Relaxed surfaces of Al2Ti5N3 (R-3m)

Miller indices refer to the conventional cell with roughly a = 3.0 Å, c = 47.9 Å. A slab's termination, or an adsorbate's site, needn't be the most stable one. Unless it was free, the lattice is the bulk crystal's, which may come from another functional.

A (01-12) slab (8 Al, 12 N and 20 Ti atoms), relaxed in r2SCAN:
40
Lattice="2.9799 0 0 0 16.1368 0 0 0 26.5458" pbc="T T F"
Al 0 4.549 7.58
Ti 1.49 2.225 8.139
N 0 0.97 8.648
Ti 1.49 6.713 8.589
N 0 7.858 9.354
Ti 1.49 15.928 9.527
Al 1.49 4.313 9.997
N 0 14.512 10.106
Ti 1.49 8.808 10.397
Ti 0 2.043 10.548
Ti 1.49 13.4 10.863
Ti 0 6.438 11.023
N 1.49 0.768 11.281
Al 0 11.003 11.489
N 1.49 7.527 11.991
Ti 0 15.605 12.037
Al 0 4.042 12.501
N 1.49 14.254 12.677
Ti 0 8.578 12.979
Ti 1.49 1.739 13.082
Ti 0 13.022 13.464
Ti 1.49 6.183 13.567
N 0 0.507 13.868
Al 1.49 10.719 14.045
Ti 1.49 15.293 14.509
N 0 7.234 14.555
Al 1.49 3.758 15.056
N 0 13.994 15.264
Ti 1.49 8.324 15.523
Ti 0 1.361 15.683
Ti 1.49 12.718 15.997
Ti 0 5.953 16.148
N 1.49 0.249 16.439
Al 0 10.448 16.548
Ti 0 14.97 17.018
N 1.49 6.903 17.191
N 1.49 13.791 17.897
Ti 0 8.049 17.957
Ti 0 12.536 18.407
Al 1.49 10.212 18.966

A (01-15) slab (10 Al, 15 N and 25 Ti atoms), relaxed in r2SCAN with the first 21 atoms held:
50
Lattice="2.9799 0 0 1.49 16.6114 0 0 0 28.3474" pbc="T T F"
N 2.98 13.848 11.649
Ti 1.49 12.523 12.184
Al 2.98 3.121 12.335
N 1.49 6.635 12.387
Al 2.98 10.149 12.438
Ti 1.49 0.748 12.59
N 1.49 16.033 13.125
Ti 2.98 7.538 13.519
Ti 2.98 14.607 13.633
Ti 1.49 5.064 13.747
N 1.49 13.18 14.141
Ti 2.98 11.854 14.676
Al 1.49 2.453 14.828
N 2.98 5.967 14.879
Al 1.49 9.481 14.931
Ti 2.98 0.08 15.082
N 2.98 15.365 15.618
Ti 1.49 6.87 16.012
Ti 1.49 13.939 16.126
Ti 2.98 4.396 16.239
N 2.98 12.512 16.634
Al 2.98 4.33 7.545
Ti 1.49 1.959 7.75
N 2.98 0.646 8.066
Ti 2.98 15.957 8.754
Ti 1.49 6.298 8.876
N 1.49 14.476 9.113
Ti 2.98 13.268 9.692
N 2.98 7.284 9.816
Al 1.49 3.742 9.918
Al 1.49 10.87 10.02
Ti 2.98 1.409 10.109
N 1.49 0.056 10.638
Ti 1.49 8.143 10.95
Ti 1.49 15.272 11.182
Ti 2.98 5.693 11.267
Ti 1.49 11.172 17.168
Al 2.98 1.773 17.305
N 1.49 5.295 17.363
Al 2.98 8.813 17.392
Ti 2.98 15.947 17.582
N 1.49 14.729 18.163
Ti 2.98 6.221 18.521
Ti 2.98 13.239 18.521
Ti 1.49 3.761 18.731
N 1.49 11.936 19.207
Ti 2.98 10.621 19.53
Al 1.49 8.277 19.818
N 2.98 4.524 19.92
Ti 1.49 5.548 20.757

A (10-11) slab (8 Al, 12 N and 20 Ti atoms), relaxed in r2SCAN with the first 18 atoms held:
40
Lattice="2.9799 0 0 -1.49 16.0679 0 0 0 27.1008" pbc="T T F"
N 1.49 8.241 11.463
N 1.49 1.475 11.825
Ti 0 13.913 12.02
Ti 0 9.451 12.259
Al 0 4.885 12.504
Ti 0 0.276 12.751
Al 1.49 11.736 12.998
Ti 1.49 7.17 13.243
Ti 1.49 2.707 13.482
N 0 15.146 13.677
N 0 8.379 14.04
N 0 1.613 14.402
Ti 1.49 14.051 14.597
Ti 1.49 9.589 14.836
Al 1.49 5.023 15.081
Ti 1.49 0.414 15.328
Al 0 11.874 15.575
Ti 0 7.308 15.82
Al 0 4.587 7.578
Ti 1.49 6.889 8.231
Ti 1.49 2.376 8.494
N 0 8.145 8.798
N 0 1.219 9.209
Ti 1.49 9.247 9.683
Al 1.49 4.745 9.995
Ti 1.49 0.184 10.271
Al 0 11.53 10.496
Ti 0 7.015 10.679
Ti 0 2.587 10.903
N 1.49 14.998 11.114
Ti 0 2.772 16.078
N 1.49 15.296 16.245
N 1.49 8.417 16.693
N 1.49 1.794 17.021
Ti 0 14.158 17.205
Ti 0 9.668 17.285
Ti 0 0.502 17.809
Al 1.49 11.899 18.068
N 0 15.549 18.893
Ti 1.49 14.416 19.517

A (01-18) slab (10 Al, 15 N and 25 Ti atoms), relaxed in r2SCAN:
50
Lattice="2.9799 0 0 0 17.4584 0 0 0 26.6869" pbc="T T F"
Ti 0 0.696 7.526
Ti 1.49 13.057 8.092
Al 0 15.395 8.138
N 0 11.716 8.225
N 1.49 1.586 8.484
Ti 1.49 10.335 8.721
N 0 8.823 8.864
Al 0 5.129 9.233
Ti 1.49 7.542 9.265
Ti 0 2.278 9.733
Ti 1.49 17.246 9.695
Ti 0 12.198 10.355
Al 1.49 14.555 10.477
N 1.49 10.777 10.683
N 0 0.583 10.947
Ti 0 9.327 11.029
N 1.49 7.85 11.268
Al 1.49 4.046 11.459
Ti 0 6.449 11.647
Ti 0 16.307 12.107
Ti 1.49 1.322 12.182
Ti 1.49 11.205 12.704
Al 0 13.571 12.822
N 0 9.789 13.052
Ti 1.49 8.303 13.343
N 1.49 17.032 13.343
N 0 6.818 13.634
Al 0 3.036 13.865
Ti 1.49 5.401 13.983
Ti 1.49 15.284 14.505
Ti 0 0.3 14.58
Ti 0 10.157 15.04
Al 1.49 12.561 15.228
N 1.49 8.756 15.419
Ti 0 7.279 15.658
N 0 16.023 15.74
N 1.49 5.829 16.004
Al 1.49 2.051 16.21
Ti 0 4.409 16.332
Ti 0 14.329 16.954
Ti 1.49 16.819 16.992
Ti 1.49 9.064 17.422
Al 0 11.477 17.454
N 0 7.783 17.823
Ti 1.49 6.272 17.966
N 1.49 15.02 18.202
Al 0 1.212 18.549
N 0 4.89 18.462
Ti 1.49 3.549 18.595
Ti 0 15.91 19.161
